Relaxed structures from a DFT study of Zn(C2H5)2 adsorbed on Rh(111) precovered with 6.0 Cl per nm²

They can include metastable forms and reference structures, such as a clean host or a free molecule. Learned potentials proposed many of the starting structures, and made any amorphous part.

A slab (C4Cl6H10Rh64Zn), relaxed in rev-vdW-DF2 with the first 32 atoms held:
85
Lattice="10.7803 0 0 -5.3901 9.336 0 0 0 27.5" pbc="T T F"
Rh 0 1.556 6
Rh 2.695 1.556 6
Rh 5.39 1.556 6
Rh 8.085 1.556 6
Rh -1.347 3.89 6
Rh 1.347 3.89 6
Rh 4.043 3.89 6
Rh 6.738 3.89 6
Rh -2.695 6.224 6
Rh 0 6.224 6
Rh 2.695 6.224 6
Rh 5.39 6.224 6
Rh -4.043 8.558 6
Rh -1.348 8.558 6
Rh 1.348 8.558 6
Rh 4.043 8.558 6
Rh 1.347 0.778 8.2
Rh 4.043 0.778 8.2
Rh 6.738 0.778 8.2
Rh 9.433 0.778 8.2
Rh 0 3.112 8.2
Rh 2.695 3.112 8.2
Rh 5.39 3.112 8.2
Rh 8.085 3.112 8.2
Rh -1.347 5.446 8.2
Rh 1.347 5.446 8.2
Rh 4.043 5.446 8.2
Rh 6.738 5.446 8.2
Rh -2.695 7.78 8.2
Rh 0 7.78 8.2
Rh 2.695 7.78 8.2
Rh 5.39 7.78 8.2
Rh 2.693 0.011 10.365
Rh 8.08 0.003 10.357
Rh 1.333 2.332 10.371
Rh 4.055 2.334 10.371
Rh 6.747 2.33 10.386
Rh 9.427 2.34 10.357
Rh -2.699 4.687 10.372
Rh 0.004 4.657 10.415
Rh 2.69 4.675 10.364
Rh 5.385 4.656 10.399
Rh -1.343 6.994 10.369
Rh 1.356 7.004 10.419
Rh 4.036 7.013 10.375
Rh 6.724 6.994 10.368
Rh -5.382 9.331 10.364
Rh -0.017 9.322 10.372
Rh 2.687 1.539 12.521
Rh 0.01 1.568 12.532
Rh 8.087 1.563 12.506
Rh 4.074 3.867 12.53
Rh -2.711 6.221 12.527
Rh -4.054 8.571 12.515
Rh -1.352 8.559 12.525
Rh 4.046 8.56 12.522
Rh 5.387 1.542 12.557
Rh -1.359 3.923 12.575
Rh 1.319 3.892 12.552
Rh 6.73 3.901 12.563
Rh 0.032 6.201 12.591
Rh 5.374 6.233 12.556
Rh 2.702 6.257 12.573
Rh 1.314 8.553 12.563
Cl 9.586 0.752 14.429
Cl 2.686 3.028 14.397
H -0.587 6.355 14.522
Cl -2.822 7.871 14.456
Cl 6.078 0.418 14.58
Cl 8.012 3.953 14.555
Cl 4.092 6.245 14.568
H 1.197 6.583 14.966
C 0.2 6.293 15.335
H 0.335 4.095 15.381
C 0.191 4.952 16.058
Zn -0.443 7.819 16.434
H 2.742 0.746 16.589
H 4.3 1.587 16.599
H -0.759 4.78 16.587
H 1.003 4.917 16.801
C 3.612 0.992 17.218
C -1.102 9.074 17.778
H 3.251 1.65 18.027
H 5.149 0.008 18.411
H -1.797 8.508 18.42

A slab (C4Cl6H10Rh64Zn), relaxed in rev-vdW-DF2 with the first 32 atoms held:
85
Lattice="10.7803 0 0 -5.3901 9.336 0 0 0 27.5" pbc="T T F"
Rh 0 1.556 6
Rh 2.695 1.556 6
Rh 5.39 1.556 6
Rh 8.085 1.556 6
Rh -1.347 3.89 6
Rh 1.347 3.89 6
Rh 4.043 3.89 6
Rh 6.738 3.89 6
Rh -2.695 6.224 6
Rh 0 6.224 6
Rh 2.695 6.224 6
Rh 5.39 6.224 6
Rh -4.043 8.558 6
Rh -1.348 8.558 6
Rh 1.348 8.558 6
Rh 4.043 8.558 6
Rh 1.347 0.778 8.2
Rh 4.043 0.778 8.2
Rh 6.738 0.778 8.2
Rh 9.433 0.778 8.2
Rh 0 3.112 8.2
Rh 2.695 3.112 8.2
Rh 5.39 3.112 8.2
Rh 8.085 3.112 8.2
Rh -1.347 5.446 8.2
Rh 1.347 5.446 8.2
Rh 4.043 5.446 8.2
Rh 6.738 5.446 8.2
Rh -2.695 7.78 8.2
Rh 0 7.78 8.2
Rh 2.695 7.78 8.2
Rh 5.39 7.78 8.2
Rh 2.697 0.002 10.358
Rh 8.082 0.011 10.364
Rh -1.341 2.332 10.367
Rh 1.347 2.341 10.357
Rh 4.027 2.329 10.384
Rh 6.718 2.336 10.374
Rh -2.696 4.675 10.363
Rh -0.009 4.662 10.419
Rh 2.691 4.686 10.374
Rh 5.392 4.655 10.399
Rh -4.042 7.016 10.374
Rh -1.359 7 10.422
Rh 1.34 6.995 10.369
Rh 4.052 6.993 10.369
Rh 0.01 9.323 10.37
Rh 5.374 9.332 10.366
Rh 8.083 1.54 12.522
Rh -0.021 1.568 12.53
Rh 2.684 1.565 12.505
Rh -1.328 3.893 12.549
Rh 6.699 3.867 12.529
Rh 2.703 6.221 12.526
Rh 5.403 6.228 12.549
Rh -4.054 8.558 12.524
Rh 1.348 8.558 12.521
Rh 4.047 8.573 12.518
Rh 5.385 1.54 12.557
Rh 1.346 3.92 12.573
Rh 4.041 3.903 12.567
Rh -0.033 6.205 12.598
Rh -2.708 6.256 12.576
Rh -1.321 8.552 12.557
Cl 1.182 0.757 14.424
Cl 8.072 3.03 14.397
H 0.583 6.363 14.525
Cl 2.809 7.879 14.458
Cl 4.683 0.42 14.581
Cl 2.756 3.958 14.555
Cl 6.68 6.258 14.568
H -1.21 6.587 14.95
C -0.215 6.294 15.326
H -0.349 4.095 15.367
C -0.211 4.951 16.047
Zn 0.412 7.821 16.435
H 8.032 0.721 16.62
H 6.483 1.577 16.581
H 0.735 4.781 16.583
H -1.029 4.915 16.783
C 7.15 0.983 17.224
C 1.057 9.079 17.782
H 7.496 1.647 18.034
H 5.574 0.029 18.392
H 1.73 8.512 18.445

A slab (C4Cl6H10Rh64Zn), relaxed in rev-vdW-DF2 with the first 32 atoms held:
85
Lattice="10.7803 0 0 -5.3901 9.336 0 0 0 27.5" pbc="T T F"
Rh 0 1.556 6
Rh 2.695 1.556 6
Rh 5.39 1.556 6
Rh 8.085 1.556 6
Rh -1.347 3.89 6
Rh 1.347 3.89 6
Rh 4.043 3.89 6
Rh 6.738 3.89 6
Rh -2.695 6.224 6
Rh 0 6.224 6
Rh 2.695 6.224 6
Rh 5.39 6.224 6
Rh -4.043 8.558 6
Rh -1.348 8.558 6
Rh 1.348 8.558 6
Rh 4.043 8.558 6
Rh 1.347 0.778 8.2
Rh 4.043 0.778 8.2
Rh 6.738 0.778 8.2
Rh 9.433 0.778 8.2
Rh 0 3.112 8.2
Rh 2.695 3.112 8.2
Rh 5.39 3.112 8.2
Rh 8.085 3.112 8.2
Rh -1.347 5.446 8.2
Rh 1.347 5.446 8.2
Rh 4.043 5.446 8.2
Rh 6.738 5.446 8.2
Rh -2.695 7.78 8.2
Rh 0 7.78 8.2
Rh 2.695 7.78 8.2
Rh 5.39 7.78 8.2
Rh 4.037 2.336 10.343
Rh 2.688 0.005 10.363
Rh 8.084 0.017 10.37
Rh -1.344 2.328 10.373
Rh 1.344 2.337 10.405
Rh 6.73 2.335 10.363
Rh -0.014 4.655 10.371
Rh 2.7 4.67 10.361
Rh 5.39 4.668 10.402
Rh 8.076 4.681 10.373
Rh -1.339 6.997 10.366
Rh 1.346 7.009 10.358
Rh 4.033 6.995 10.396
Rh 6.722 6.999 10.369
Rh -0.005 9.334 10.4
Rh 5.393 9.318 10.406
Rh 2.69 1.568 12.55
Rh 8.081 1.556 12.522
Rh -1.339 3.892 12.543
Rh 1.325 3.865 12.535
Rh 4.051 3.883 12.545
Rh 6.724 3.916 12.531
Rh -2.692 6.216 12.526
Rh -0.013 6.226 12.528
Rh 2.707 6.216 12.521
Rh -4.059 8.559 12.532
Rh -1.315 8.554 12.531
Rh 1.335 8.586 12.549
Rh 0.029 1.537 12.6
Rh 5.372 1.551 12.55
Rh 5.369 6.227 12.589
Rh 4.023 8.574 12.565
Cl 8.066 3.225 14.427
Cl 1.292 5.438 14.394
Cl -2.583 7.765 14.41
H -0.602 1.237 14.547
Cl 4.054 2.304 14.454
Cl 2.605 8.72 14.575
H 1.119 0.581 14.799
Cl 5.213 6.176 14.89
C 0.247 1.064 15.27
H 1.259 2.994 15.543
C 0.622 2.287 16.095
Zn 4.83 8.905 16.342
H -0.269 2.837 16.434
H 3.029 6.325 16.802
H 1.19 1.988 16.991
H 2.095 7.681 17.459
C 2.952 7.019 17.652
C 4.249 7.802 17.858
H 5.092 7.123 18.063
H 2.707 6.42 18.546
H 4.168 8.485 18.72

A slab (C4Cl6H10Rh64Zn), relaxed in rev-vdW-DF2 with the first 32 atoms held:
85
Lattice="10.7803 0 0 -5.3901 9.336 0 0 0 27.5" pbc="T T F"
Rh 0 1.556 6
Rh 2.695 1.556 6
Rh 5.39 1.556 6
Rh 8.085 1.556 6
Rh -1.347 3.89 6
Rh 1.347 3.89 6
Rh 4.043 3.89 6
Rh 6.738 3.89 6
Rh -2.695 6.224 6
Rh 0 6.224 6
Rh 2.695 6.224 6
Rh 5.39 6.224 6
Rh -4.043 8.558 6
Rh -1.348 8.558 6
Rh 1.348 8.558 6
Rh 4.043 8.558 6
Rh 1.347 0.778 8.2
Rh 4.043 0.778 8.2
Rh 6.738 0.778 8.2
Rh 9.433 0.778 8.2
Rh 0 3.112 8.2
Rh 2.695 3.112 8.2
Rh 5.39 3.112 8.2
Rh 8.085 3.112 8.2
Rh -1.347 5.446 8.2
Rh 1.347 5.446 8.2
Rh 4.043 5.446 8.2
Rh 6.738 5.446 8.2
Rh -2.695 7.78 8.2
Rh 0 7.78 8.2
Rh 2.695 7.78 8.2
Rh 5.39 7.78 8.2
Rh 2.693 0.011 10.365
Rh 8.08 0.003 10.357
Rh 1.333 2.332 10.371
Rh 4.055 2.334 10.371
Rh 6.746 2.33 10.386
Rh 9.426 2.34 10.357
Rh -2.699 4.687 10.372
Rh 0.003 4.656 10.415
Rh 2.69 4.675 10.364
Rh 5.385 4.656 10.399
Rh -1.343 6.993 10.369
Rh 1.356 7.004 10.419
Rh 4.036 7.013 10.375
Rh 6.724 6.994 10.368
Rh -5.382 9.331 10.364
Rh -0.017 9.322 10.372
Rh 2.687 1.538 12.521
Rh 0.01 1.568 12.532
Rh 8.086 1.563 12.506
Rh 4.074 3.867 12.53
Rh -2.712 6.221 12.527
Rh -4.054 8.571 12.515
Rh -1.352 8.558 12.524
Rh 4.046 8.56 12.522
Rh 5.386 1.541 12.557
Rh -1.359 3.923 12.575
Rh 1.319 3.892 12.551
Rh 6.729 3.901 12.563
Rh 0.032 6.201 12.591
Rh 5.374 6.232 12.556
Rh 2.701 6.256 12.573
Rh 1.313 8.552 12.564
Cl 9.583 0.753 14.429
Cl 2.686 3.028 14.396
H -0.589 6.347 14.521
Cl -2.825 7.865 14.455
Cl 6.071 0.415 14.581
Cl 8.012 3.951 14.555
Cl 4.091 6.245 14.568
H 1.192 6.583 14.971
C 0.195 6.288 15.337
H 0.338 4.091 15.381
C 0.19 4.946 16.059
Zn -0.463 7.808 16.434
H 2.691 0.705 16.583
H 4.238 1.566 16.587
H -0.76 4.77 16.587
H 1.002 4.914 16.802
C 3.558 0.965 17.209
C -1.138 9.059 17.774
H 3.191 1.622 18.017
H 5.11 0.007 18.406
H -1.825 8.485 18.418

A slab (C4Cl6H10Rh64Zn), relaxed in rev-vdW-DF2 with the first 32 atoms held:
85
Lattice="10.7803 0 0 -5.3901 9.336 0 0 0 27.5" pbc="T T F"
Rh 0 1.556 6
Rh 2.695 1.556 6
Rh 5.39 1.556 6
Rh 8.085 1.556 6
Rh -1.347 3.89 6
Rh 1.347 3.89 6
Rh 4.043 3.89 6
Rh 6.738 3.89 6
Rh -2.695 6.224 6
Rh 0 6.224 6
Rh 2.695 6.224 6
Rh 5.39 6.224 6
Rh -4.043 8.558 6
Rh -1.348 8.558 6
Rh 1.348 8.558 6
Rh 4.043 8.558 6
Rh 1.347 0.778 8.2
Rh 4.043 0.778 8.2
Rh 6.738 0.778 8.2
Rh 9.433 0.778 8.2
Rh 0 3.112 8.2
Rh 2.695 3.112 8.2
Rh 5.39 3.112 8.2
Rh 8.085 3.112 8.2
Rh -1.347 5.446 8.2
Rh 1.347 5.446 8.2
Rh 4.043 5.446 8.2
Rh 6.738 5.446 8.2
Rh -2.695 7.78 8.2
Rh 0 7.78 8.2
Rh 2.695 7.78 8.2
Rh 5.39 7.78 8.2
Rh 8.089 0.02 10.369
Rh 10.778 0.001 10.418
Rh -1.341 2.334 10.362
Rh 1.356 2.328 10.368
Rh 4.038 2.347 10.368
Rh 6.725 2.331 10.367
Rh -2.689 4.684 10.371
Rh -0.015 4.67 10.405
Rh 2.676 4.67 10.372
Rh 5.397 4.666 10.365
Rh -1.348 7.015 10.398
Rh 1.354 6.994 10.398
Rh 4.037 7.009 10.358
Rh 6.719 7.001 10.373
Rh -2.703 9.333 10.36
Rh 0.009 9.324 10.369
Rh 2.692 1.562 12.518
Rh 5.397 1.57 12.525
Rh 8.08 1.558 12.52
Rh -1.356 3.928 12.532
Rh 4.04 3.877 12.528
Rh 6.718 3.895 12.522
Rh 2.663 6.205 12.526
Rh 5.386 6.223 12.52
Rh -1.321 8.552 12.52
Rh 0.032 1.545 12.562
Rh 1.33 3.879 12.565
Rh -2.713 6.237 12.567
Rh -0.007 6.226 12.605
Rh -4.072 8.538 12.567
Rh 1.368 8.562 12.557
Rh 4.037 8.592 12.56
Cl 4.144 0.801 14.433
Cl 7.985 3.153 14.412
Cl 4.004 5.354 14.424
H -0.482 6.877 14.466
Cl 0.829 2.633 14.557
Cl -3.463 7.339 14.566
Cl 2.727 8.707 14.581
H 1.101 6.111 15.062
C 0.102 6.476 15.356
H -0.779 4.492 15.688
C -0.687 5.471 16.179
Zn 0.44 8.215 16.256
H -1.702 5.833 16.397
H 6.469 1.253 16.67
H -0.181 5.291 17.142
C 6.094 0.475 17.356
H 4.021 1.195 17.41
H 6.913 0.251 18.059
C 4.844 0.953 18.1
H 5.051 1.865 18.686
H 4.468 0.196 18.805

A slab (C4Cl6H10Rh64Zn), relaxed in rev-vdW-DF2 with the first 32 atoms held:
85
Lattice="10.7803 0 0 -5.3901 9.336 0 0 0 27.5" pbc="T T F"
Rh 0 1.556 6
Rh 2.695 1.556 6
Rh 5.39 1.556 6
Rh 8.085 1.556 6
Rh -1.347 3.89 6
Rh 1.347 3.89 6
Rh 4.043 3.89 6
Rh 6.738 3.89 6
Rh -2.695 6.224 6
Rh 0 6.224 6
Rh 2.695 6.224 6
Rh 5.39 6.224 6
Rh -4.043 8.558 6
Rh -1.348 8.558 6
Rh 1.348 8.558 6
Rh 4.043 8.558 6
Rh 1.347 0.778 8.2
Rh 4.043 0.778 8.2
Rh 6.738 0.778 8.2
Rh 9.433 0.778 8.2
Rh 0 3.112 8.2
Rh 2.695 3.112 8.2
Rh 5.39 3.112 8.2
Rh 8.085 3.112 8.2
Rh -1.347 5.446 8.2
Rh 1.347 5.446 8.2
Rh 4.043 5.446 8.2
Rh 6.738 5.446 8.2
Rh -2.695 7.78 8.2
Rh 0 7.78 8.2
Rh 2.695 7.78 8.2
Rh 5.39 7.78 8.2
Rh 8.085 -0.001 10.341
Rh -4.042 7.005 10.347
Rh 0.001 0.009 10.402
Rh 5.388 0.008 10.39
Rh 1.355 2.34 10.407
Rh 4.036 2.333 10.359
Rh 6.74 2.335 10.356
Rh 9.428 2.335 10.364
Rh -2.688 4.663 10.407
Rh -0.007 4.672 10.364
Rh 2.703 4.662 10.376
Rh 5.391 4.679 10.36
Rh -1.34 7.003 10.413
Rh 1.34 7.011 10.363
Rh 4.039 6.999 10.395
Rh -2.707 9.335 10.368
Rh 8.08 1.541 12.526
Rh 5.4 1.554 12.512
Rh 1.379 3.878 12.532
Rh 4.038 3.901 12.543
Rh 6.764 3.893 12.526
Rh 2.723 6.225 12.531
Rh 5.382 6.24 12.549
Rh -4.067 8.55 12.544
Rh 1.336 8.569 12.545
Rh 2.672 1.538 12.576
Rh -0.001 1.555 12.57
Rh -1.366 3.88 12.566
Rh -2.685 6.213 12.565
Rh -0.022 6.247 12.555
Rh -1.35 8.553 12.566
Rh 4.031 8.557 12.556
Cl 5.439 3.21 14.399
Cl 1.375 5.563 14.404
Cl 6.736 6.818 14.456
Cl 2.648 9.186 14.456
Cl 3.409 0.382 14.561
Cl -0.655 2.74 14.559
H 2.778 3.412 15.728
H 5.416 9.102 15.721
Zn 1.397 1.592 16.731
C 0.146 0.086 16.771
C 2.656 3.091 16.776
H 9.944 0.474 17.09
H 3.636 2.695 17.093
H 1.255 4.678 17.364
H -3.827 7.848 17.351
H 2.959 5.101 17.604
H 5.254 7.408 17.596
C 2.234 4.269 17.66
C 5.971 8.247 17.651
H 2.157 3.981 18.719
H -4.731 8.534 18.711
